Relaxed structures: BaInSnH

In BaInSnH, a fraction x of the Ba atoms was replaced by Sr. Every composition used one cell of 12 atoms with 3 of these sites, and the atoms and the lattice relaxed.

BaInSnH (P3m1), relaxed in PBEsol (GPAW):
{"group": "P3m1", "cell": {"a": 4.736, "c": 5.25}, "sites": [["Ba", "1a", 0, 0, 0.003], ["H", "1b", "1/3", "2/3", 0.0679], ["In", "1b", "1/3", "2/3", 0.4362], ["Sn", "1c", "2/3", "1/3", 0.5724]]}

BaInSnH (P3m1), relaxed in r2SCAN (VASP):
{"group": "P3m1", "cell": {"a": 4.772, "c": 5.442}, "sites": [["Ba", "1a", 0, 0, 0.0008], ["H", "1b", "1/3", "2/3", 0.9209], ["In", "1b", "1/3", "2/3", 0.5663], ["Sn", "1c", "2/3", "1/3", 0.4325]]}

Ba2SrIn3Sn3H3 (R3), relaxed in PBEsol (GPAW):
{"group": "R3", "cell": {"a": 8.139, "c": 15.616}, "sites": [["Ba", "3a", 0, 0, 0.3307], ["Ba", "3a", 0, 0, 0.6664], ["H", "9b", 0.0124, 0.3432, 0.6456], ["In", "9b", 0.0076, 0.3377, 0.522], ["Sn", "9b", 0.0034, 0.6742, 0.1406], ["Sr", "3a", 0, 0, 0.9987]]}

Ba2SrIn3Sn3H3 (R3), relaxed in r2SCAN (VASP):
{"group": "R3", "cell": {"a": 8.204, "c": 16.165}, "sites": [["Ba", "3a", 0, 0, 0.3321], ["Ba", "3a", 0, 0, 0.6677], ["H", "9b", 0.0135, 0.3437, 0.6418], ["In", "9b", 0.0074, 0.3377, 0.5226], ["Sn", "9b", 0.0033, 0.674, 0.1424], ["Sr", "3a", 0, 0, 0.0002]]}

BaSr2In3Sn3H3 (R3), relaxed in PBEsol (GPAW):
{"group": "R3", "cell": {"a": 8.079, "c": 15.459}, "sites": [["Ba", "3a", 0, 0, 0.6648], ["H", "9b", 0.0034, 0.3454, 0.6472], ["In", "9b", 0.0035, 0.3411, 0.5227], ["Sn", "9b", 0.0077, 0.6709, 0.1387], ["Sr", "3a", 0, 0, 0.33], ["Sr", "3a", 0, 0, 0.9998]]}

SrInSnH (P3m1), relaxed in PBEsol (GPAW):
{"group": "P3m1", "cell": {"a": 4.631, "c": 5.095}, "sites": [["H", "1b", "1/3", "2/3", 0.9468], ["In", "1b", "1/3", "2/3", 0.57], ["Sn", "1c", "2/3", "1/3", 0.4106], ["Sr", "1a", 0, 0, 0.9931]]}
